Relaxed structures: amorphous Zn42Sn31Ga22In5 oxide

A learned potential made each cell by melting and quenching, and DFT then relaxed it at 0 K.

A cell of the glass, with its volume free (Ga8In2O58Sn13Zn17), relaxed in r2SCAN+rVV10:
98
Lattice="10.6457 0 0 0 10.6457 0 0 0 10.6457" pbc="T T T"
Zn 5.8 5.914 0.198
O 6.899 10.58 0.219
O 1.838 4.705 0.392
O 4.193 7.055 0.5
Ga 2.318 0.126 0.611
O 6.858 7.801 0.772
Sn 8.491 3.714 0.857
Sn 0.283 5.839 1.06
O 3.948 10.082 1.239
Zn 2.413 3.055 1.266
O 1.066 9.553 1.433
O 4.693 2.648 1.587
O 7.085 5.111 1.681
Sn 5.184 8.462 1.706
Zn 7.535 0.505 1.937
O 10.102 4.253 2.136
Ga 7.765 6.883 2.158
O 2.42 1.308 2.316
O 7.579 2.465 2.259
O 1.604 6.855 2.336
O 9.597 6.931 2.36
Sn 4.348 0.912 2.775
Sn 5.911 3.73 2.932
O 2.213 4.017 2.942
Sn 2.131 8.81 2.945
O 5.874 10.225 2.874
O 8.607 9.967 2.99
O 3.857 7.871 3.134
O 4.816 5.348 3.186
O 6.575 7.622 3.369
Sn 2.89 5.781 3.543
O 10.288 1.877 3.564
Sn 0.459 3.723 3.937
O 5.083 2.251 4.079
Ga 10.348 6.919 4.085
O 3.14 10.299 4.088
Zn 9.961 10.587 4.095
Zn 8.459 2.435 4.183
Zn 1.821 1.186 4.256
O 0.741 8.496 4.396
O 7.158 4.003 4.5
In 7.165 9.44 4.455
O 0.904 5.617 4.581
Zn 5.431 6.764 4.788
O 8.836 6.703 5.121
O 7.475 1.126 5.304
O 1.755 2.822 5.282
O 3.514 6.442 5.302
O 0.563 0.24 5.544
O 9.643 3.71 5.457
O 5.703 8.715 5.799
O 8.805 9.569 5.845
Zn 4.248 9.972 5.762
Zn 5.981 2.405 5.862
Sn 8.12 4.97 6.061
Ga 1.077 9.231 6.187
Zn 0.282 2.212 6.353
O 6.368 6.035 6.417
O 4.652 1.053 6.563
Zn 9.078 7.866 6.73
Ga 8.376 0.457 6.766
Zn 3.178 5.445 6.824
O 2.755 9.435 6.852
O 4.362 3.846 7.009
O 7.205 3.475 7.21
O 0.294 8.049 7.335
O 9.611 1.615 7.618
Sn 3.458 2.204 7.613
O 9.211 5.852 7.699
In 5.893 7.67 7.731
Zn 0.493 6.176 7.829
O 1.561 1.84 7.86
Zn 5.845 4.624 8.133
O 1.921 5.054 8.21
O 3.71 7.045 8.273
O 7.877 8.29 8.27
O 7.469 0.436 8.387
Ga 3.269 8.873 8.521
Zn 8.01 2.493 8.715
O 5.039 9.256 8.802
O 6.696 6.131 9.134
Zn 5.659 0.34 9.218
Sn 0.227 1.501 9.304
O 4.287 1.636 9.342
Ga 8.493 6.573 9.311
O 2.074 9.648 9.677
O 10.114 10.341 9.735
O 4.529 4.677 9.791
Sn 8.197 9.611 9.76
Sn 2.94 5.921 9.852
O 9.467 2.531 10.188
O 7.011 3.348 10.15
O 1.11 7.013 10.163
Ga 0.487 8.781 10.314
Zn 5.162 2.952 10.419
O 9.345 8.028 10.351
O 1.674 1.711 10.61
O 9.287 5.379 10.558

A cell of the glass, with its volume free (Ga10In2O59Sn12Zn17), relaxed in r2SCAN+rVV10:
100
Lattice="10.6387 0 0 0 10.6387 0 0 0 10.6387" pbc="T T T"
Zn 10.008 6.618 0.059
O 4.275 1.49 0.162
Ga 5.212 3.411 0.354
O 6.703 4.877 0.425
O 2.188 10.367 0.47
Sn 8.244 3.617 0.849
O 3.179 7.123 0.793
O 0.425 8.046 0.83
In 0.633 1.183 1.02
O 1.374 4.115 1.444
O 5.173 9.387 1.425
O 9.607 2.319 1.518
O 9.248 5.486 1.612
O 8.261 10.08 1.71
Sn 3.968 0.368 1.859
O 4.467 3.863 2.05
Zn 4.644 7.587 1.986
Zn 10.104 9.167 2.003
O 2.393 1.645 2.283
Ga 2.707 3.419 2.497
O 6.682 7.236 2.468
Zn 6.841 9.24 2.698
O 0.081 0.154 2.842
Zn 8.843 1.145 2.83
O 5.44 1.351 2.817
O 7.536 3.181 2.773
Zn 0.192 4.869 2.803
Ga 8.36 6.596 2.869
O 2.942 9.832 3.189
Ga 5.721 3.279 3.301
O 9.357 8.109 3.388
O 1.101 6.436 3.584
O 4.103 7.081 3.821
Ga 1.471 0 4.027
O 10.406 3.467 4.133
O 6.162 4.879 4.233
Zn 8.531 3.92 4.343
O 2.474 4.06 4.255
Zn 6.044 6.825 4.413
Zn 3.966 8.958 4.548
O 8.123 0.914 4.583
Zn 6.164 0.951 4.562
O 8.846 5.899 4.552
O 6.274 8.833 4.641
Sn 2.74 5.979 4.775
Sn 10.556 7.475 4.898
O 1.838 1.435 5.085
O 5.178 2.664 5.136
O 1.021 9.252 5.279
O 4.604 10.624 5.406
Sn 0.961 3.197 5.705
O 1.469 6.759 6.116
O 7.921 3.643 6.193
Sn 5.941 4.269 6.152
In 3.586 1.543 6.257
O 4.048 5.373 6.262
Ga 5.943 9.658 6.32
O 3.527 8.367 6.419
Sn 8.666 1.004 6.497
O 6.31 6.313 6.452
Zn 8.219 6.355 6.514
O 9.492 7.701 6.54
O 6.737 0.615 6.845
O 10.294 2.141 6.894
O 0.104 4.65 6.994
Ga 1.864 9.061 7
O 2.474 3.103 7.062
Sn 4.693 7.1 7.497
O 9.588 10.245 7.491
O 1.938 0.182 7.757
O 5.96 8.625 7.765
Sn 9.152 3.825 7.925
Zn 1.112 6.134 7.922
O 5.588 3.525 7.985
Zn 3.634 4.171 8.086
O 4.494 1.097 8.151
O 8.255 2.043 8.315
O 8.306 5.581 8.328
Zn 9.575 8.495 8.279
Zn 0.136 0.817 8.514
O 3.143 6.255 8.5
O 1.021 8.246 8.519
Sn 6.362 1.575 8.756
O 3.592 9.226 9.347
Sn 3.027 0.663 9.424
O 5.429 6.936 9.581
O 6.845 10.425 9.665
O 1.412 2.132 9.802
O 0.854 5.692 9.787
Zn 7.251 6.275 9.776
Zn 5.498 9.04 9.808
O 9.657 3.737 9.93
O 8.598 8.001 9.946
O 3.803 4.2 10.081
O 10.09 0.044 10.23
Ga 3.899 6.014 10.195
Ga 0.89 3.923 10.306
Sn 1.996 8.44 10.369
Ga 8.419 9.926 10.479
O 6.732 2.4 10.598

A cell of the glass, with its volume free (Ga8In2O58Sn13Zn17), relaxed in r2SCAN+rVV10:
98
Lattice="10.6475 0 0 0 10.6475 0 0 0 10.6475" pbc="T T T"
O 10.266 10.177 0.041
Zn 3.94 3.031 0.131
O 9.953 4.6 0.051
Sn 4.686 8.07 0.069
Sn 1.094 5.373 0.172
O 2.921 9.057 0.163
O 9.773 1.986 0.43
Zn 8.208 7.638 0.586
O 0.609 7.331 0.657
Sn 6.234 5.336 0.781
In 8.43 0.254 1.059
Zn 0.652 1.084 1.242
Sn 8.683 3.579 1.408
O 4.505 6.354 1.43
O 2.52 0.966 1.456
O 8.128 5.925 1.578
O 5.019 9.359 1.648
O 7.815 9.166 1.845
O 3.946 3.565 2.021
O 1.588 5.365 2.068
Zn 3.162 9.782 2.082
O 6.655 3.978 2.188
O 7.802 1.815 2.261
Zn 1.108 7.554 2.52
O 10.174 0.848 2.85
Zn 3.169 2.042 2.914
Sn 3.411 5.353 2.854
O 9.83 3.992 3.025
O 1.657 9.39 3.18
Sn 6.222 9.373 3.205
Zn 8.891 5.887 3.326
O 10.16 7.338 3.646
Ga 5.826 3.467 3.754
O 2.698 7.016 3.834
Sn 8.468 1.369 4.113
O 7.076 7.851 4.052
O 4.981 5.106 4.153
O 4.482 9.866 4.235
Sn 0.645 0.039 4.296
O 1.638 1.881 4.344
Ga 0.491 3.493 4.311
O 6.878 0.183 4.424
O 4.533 2.222 4.382
O 2.402 4.277 4.547
Zn 8.792 8.357 4.744
O 7.26 2.916 4.839
O 7.973 5.584 5.044
Zn 6.258 6.392 4.965
O 9.384 10.248 4.951
Zn 0.474 6.745 5.154
In 3.187 8.564 5.177
O 9.756 2.409 5.322
Zn 5.132 0.591 5.613
O 10.578 4.814 5.564
Sn 3.144 2.858 5.845
Zn 3.534 5.7 5.812
O 4.805 7.174 5.948
O 1.472 9.788 5.866
Sn 8.623 4.012 6.014
O 9.704 7.636 6.395
O 1.882 6.565 6.488
O 3.493 1.183 6.718
O 4.473 4.19 6.778
Zn 7.846 10.385 6.788
Zn 10.63 9.165 7.032
O 7.291 8.551 7.062
O 6.255 0.674 7.217
O 1.777 3.6 7.227
O 3.68 9.077 7.195
Ga 0.738 5.227 7.312
O 9.568 0.021 7.552
Zn 2.388 10.501 7.593
O 7.552 3.525 7.699
Sn 5.43 8.08 7.694
O 9.435 5.344 7.77
O 6.705 6.26 7.832
Ga 8.472 7.155 7.778
Sn 5.848 4.505 8.167
Zn 2.465 7.483 8.274
O 10.151 2.81 8.506
O 1.171 8.892 8.539
Ga 1.413 2.79 8.832
O 1.306 5.945 8.944
Ga 5.99 0.535 9.041
O 4.202 7.035 8.977
O 1.47 0.96 9.057
Ga 8.952 4.144 9.135
Sn 9.764 0.954 9.228
O 5.554 9.374 9.321
O 9.094 7.796 9.455
O 7.742 0.734 9.758
O 4.561 1.411 9.862
O 5.036 4.452 9.951
Ga 0.117 8.491 9.983
Zn 3.058 0.254 10.225
O 2.061 3.585 10.339
O 7.548 3.953 10.356
O 6.457 7.111 10.529

A cell of the glass, with its volume free (Ga10In2O59Sn12Zn17), relaxed in r2SCAN+rVV10:
100
Lattice="10.6307 0 0 0 10.6307 0 0 0 10.6307" pbc="T T T"
Zn 3.023 8.233 0.003
O 4.327 9.652 0.087
O 5.637 2.067 0.21
Zn 0.944 0.217 0.425
O 10.162 5.952 0.383
O 8.98 8.184 0.493
O 6.452 7.599 0.574
Zn 4.058 4.985 0.664
Zn 9.846 3.439 0.844
Sn 8.073 6.275 0.862
Zn 3.628 2.156 1.305
O 8.2 4.252 1.306
Sn 0.187 7.938 1.293
In 6.051 9.523 1.364
O 10.49 1.71 1.494
O 5.766 4.978 1.482
O 2.121 7.129 1.578
Sn 6.579 3.081 1.658
O 2.953 3.96 2.012
O 0.277 9.83 2.166
Zn 1.624 5.322 2.262
Ga 9.296 0.502 2.376
O 7.76 1.665 2.488
O 0.09 4.272 2.509
O 8.111 9.689 2.726
O 5.006 2.575 2.798
O 2.377 1.27 2.86
O 7.911 6.619 2.913
O 5.015 7.733 2.948
Zn 6.03 6.076 3.083
Ga 3.173 7.483 3.06
O 5.294 10.44 3.123
Sn 0.786 2.507 3.194
O 10.34 7.344 3.218
Zn 1.528 10.242 3.634
Zn 9.585 5.441 3.738
Zn 4.069 1.209 3.905
Zn 3.889 4.013 3.895
O 2.623 5.96 3.924
Zn 6.942 0.721 3.997
O 10.129 1.133 4.002
Sn 8.713 8.326 4.068
O 2.933 8.98 4.064
O 5.529 4.921 4.526
Sn 5.04 9.031 4.621
O 8.954 3.929 4.713
O 1.319 3.326 4.89
Zn 7.12 3.673 5.123
O 6.883 9.646 5.119
O 3.885 2.563 5.366
O 6.579 1.85 5.511
O 1.489 0.281 5.634
Ga 1.903 6.425 5.591
O 9.408 9.596 5.615
O 0.128 5.911 5.669
Ga 10.259 0.551 5.78
O 8.107 7.441 5.758
O 4.197 10.509 5.789
O 5.018 7.663 6.006
Ga 5.341 5.872 6.164
Zn 2.156 2.279 6.299
In 10.402 3.918 6.251
O 3.334 5.506 6.374
O 1.73 8.035 6.434
Ga 2.614 9.644 6.448
O 7.08 5.019 6.569
Ga 7.755 9.184 6.716
Sn 5.004 1.605 6.764
Zn 9.489 6.769 6.934
O 10.212 1.94 6.966
O 1.663 3.827 7.682
O 8.062 0.058 7.95
O 3.16 1.627 7.928
O 9.442 4.95 8.007
O 6.028 2.802 8.09
O 5.174 5.699 8.078
O 9.804 8.196 8.217
O 5.311 0.275 8.345
Sn 7.447 4.255 8.325
Sn 3.124 5.36 8.337
O 2.684 9.534 8.306
Zn 1.096 8.292 8.439
O 7.084 8.347 8.39
Zn 9.865 1.79 8.839
O 1.442 6.319 8.872
Ga 2.141 2.723 9.203
Ga 3.659 0.136 9.279
Sn 6.769 1.248 9.329
Sn 5.841 7.134 9.338
O 8.229 2.711 9.445
Ga 0.106 5.154 9.371
Sn 8.731 9.373 9.459
O 7.306 5.712 9.678
O 10.112 0.178 9.788
O 3.362 4.01 9.782
O 0.383 3.339 9.884
O 3.97 6.673 10.035
O 1.212 8.841 10.446
O 2.551 1.283 10.456
O 7.378 10.443 10.621

A cell of the glass, with its volume free (Ga8In2O58Sn13Zn17), relaxed in r2SCAN+rVV10:
98
Lattice="10.7593 0 0 0 10.7593 0 0 0 10.7593" pbc="T T T"
Ga 9.213 2.506 0.113
Ga 4.807 10.598 0.219
O 9.657 0.674 0.349
O 3.943 1.448 0.3
O 4.808 7.15 0.315
O 7.764 9.002 0.341
O 5.287 4.418 0.438
O 8.339 6.252 0.428
O 2.105 3.195 0.531
Zn 7.241 4.608 0.611
O 1.581 6.035 0.728
Sn 0.59 10.298 0.846
Ga 0.717 4.4 0.931
O 7.89 2.929 1.303
Sn 9.159 7.9 1.322
Zn 6.209 8.184 1.281
O 2.149 9.106 1.538
Sn 4.589 5.676 1.744
O 5.47 9.867 1.681
Sn 3.313 2.45 2.013
O 1.393 0.868 2.2
O 10.337 3.947 2.313
O 10.053 9.602 2.26
O 6.258 6.554 2.391
O 10.374 6.725 2.4
Sn 1.563 7.284 2.466
O 4.567 3.889 2.822
O 3.501 6.895 2.822
O 4.009 0.968 3.08
O 8.126 8.201 3.123
Zn 0.337 2.248 3.239
Zn 7.803 2.632 3.197
O 2.045 3.265 3.294
Sn 2.581 10.299 3.354
Zn 5.585 10.574 3.466
Ga 10.416 5.202 3.733
O 9.352 1.399 3.796
O 1.422 8.678 3.931
Sn 9.064 10.044 3.89
O 7.128 4.489 3.96
O 1.364 5.87 4.047
Sn 7.417 6.519 4.02
O 4.188 9.435 4.206
O 6.363 2.005 4.513
O 7.208 10.31 4.485
Sn 5.355 3.768 4.744
In 4.06 7.516 4.842
O 9.198 6.076 4.871
O 1.675 0.244 5.042
O 0.157 3.651 4.96
Sn 2.227 4.315 5.041
O 4.052 5.39 5.162
O 6.159 7.221 5.393
O 9.931 9.398 5.542
Zn 9.569 2.542 5.603
O 3.615 2.846 5.554
Ga 1.159 9.212 5.721
Ga 6.822 0.743 5.895
O 2.6 8.064 6.277
O 8.505 1.33 6.6
Zn 1.97 1.081 6.709
O 6.122 4.14 6.671
Zn 9.309 5.997 6.765
O 6.016 9.975 6.835
O 1.699 4.959 6.901
Zn 6.035 6.058 6.996
O 9.145 3.948 7.125
Zn 7.325 8.666 7.21
Zn 9.797 10.589 7.17
Zn 4.332 2.827 7.312
O 6.003 1.711 7.426
Zn 2.583 6.536 7.426
O 0.906 10.119 7.387
O 7.742 6.876 7.612
Sn 7.507 3.034 7.896
O 3.493 0.898 8.038
O 1.177 2.26 8.09
Ga 5.172 0.073 8.22
In 0.255 4.095 8.182
O 4.563 6.418 8.252
O 8.594 9.679 8.333
O 10.304 6.089 8.547
Zn 2.119 9.645 8.783
O 3.635 3.573 8.885
O 2.253 7.682 9.067
O 7.11 4.504 9.234
O 8.377 1.876 9.311
Zn 8.393 6.157 9.303
Zn 5.038 4.791 9.357
O 4.203 9.533 9.449
Sn 2.558 2.027 9.615
Ga 4.042 7.667 9.552
O 6.199 0.303 9.805
Zn 0.659 7.007 9.91
Sn 8.142 10.626 9.975
O 1.609 0.26 10.063
O 10.413 3.772 10.262
O 10.569 8.552 10.724

A cell of the glass, with its volume free (Ga10In2O59Sn12Zn17), relaxed in r2SCAN+rVV10:
100
Lattice="10.5127 0 0 0 10.5127 0 0 0 10.5127" pbc="T T T"
O 10.404 7.436 0.03
Sn 3.751 0.318 0.053
Ga 9.893 0.966 0.163
O 5.137 7.652 0.268
O 7.911 8.069 0.253
O 2.662 1.913 0.45
O 5.673 0.176 0.496
In 6.812 6.27 0.519
Zn 8.42 3.633 0.794
Zn 0.846 5.929 0.797
O 2.701 6.541 0.843
O 6.572 2.925 1.028
O 0.118 9.991 1.002
O 9.954 2.476 1.175
Zn 4.92 4.092 1.34
O 2.923 9.431 1.282
Ga 9.427 8.457 1.398
O 8.37 5.362 1.618
Zn 1.66 3.148 1.684
Sn 3.857 7.663 1.943
Zn 6.639 1.291 2.182
O 5.449 5.902 2.158
Zn 1.579 10.354 2.405
O 0.664 4.838 2.467
O 3.483 3.694 2.563
O 8.225 9.298 2.684
O 10.169 7.369 2.76
O 5 1.013 3.088
O 1.284 1.714 3.111
Zn 9.931 2.209 3.056
Ga 9.474 5.544 3.107
O 5.135 8.577 3.115
Zn 2.455 5.111 3.383
Zn 6.94 8.056 3.364
O 8.193 1.342 3.534
O 2.473 7.156 3.652
O 6.403 3.635 3.928
Ga 6.021 5.412 3.884
Zn 4.561 2.742 3.964
O 9.302 3.71 4.123
O 7.628 6.379 4.075
O 0.27 9.964 4.07
O 2.838 10.143 4.116
Sn 0.592 7.944 4.455
Sn 4.799 10.103 4.456
Sn 8.702 10.099 4.519
O 4.428 5.439 4.744
Sn 1.782 1.1 4.996
O 10.075 6.04 4.996
Sn 7.715 2.681 5.147
O 6.695 9.359 5.078
O 1.988 4.745 5.335
O 6.125 1.535 5.449
O 3.405 2.248 5.534
Ga 3.264 6.628 5.516
O 9.271 8.417 5.474
Sn 0.046 4.18 5.736
Ga 8.421 6.782 5.83
O 4.182 8.268 5.756
O 0.482 2.268 5.945
O 8.72 0.875 6.102
O 1.642 7.603 6.147
O 8.41 4.138 6.497
O 6.643 6.772 6.518
Ga 3.172 3.93 6.592
O 1.69 10.415 6.62
O 4.624 10.389 6.717
Sn 5.927 8.6 6.895
O 5.014 3.676 7.009
Sn 5.248 1.737 7.213
O 3.567 5.788 7.335
Sn 2.905 9.023 7.375
Zn 5.568 5.415 7.534
O 0.389 4.755 7.621
O 9.144 6.663 7.647
Zn 0.68 6.667 7.68
Zn 1.497 1.161 8.035
Sn 8.602 0.433 8.101
O 7.088 1.828 8.089
O 2.325 2.975 8.051
Ga 8.371 5 8.207
O 7.229 9.337 8.223
O 4.571 8.296 8.37
O 10.004 9.58 8.577
O 1.967 7.679 8.69
O 10.411 1.717 8.965
O 6.821 5.588 9.043
O 4.54 1.749 9.144
Ga 0.344 3.588 9.079
Zn 8.958 8.001 9.061
O 2.498 10.234 9.103
In 3.67 6.566 9.458
O 9.133 4.091 9.559
Ga 3.195 3.24 9.682
Zn 1.027 8.97 9.904
Zn 6.515 1.811 9.96
O 4.382 4.599 10.012
O 8.188 0.592 10.149
Zn 6.414 9.155 10.151
O 1.526 4.213 10.339
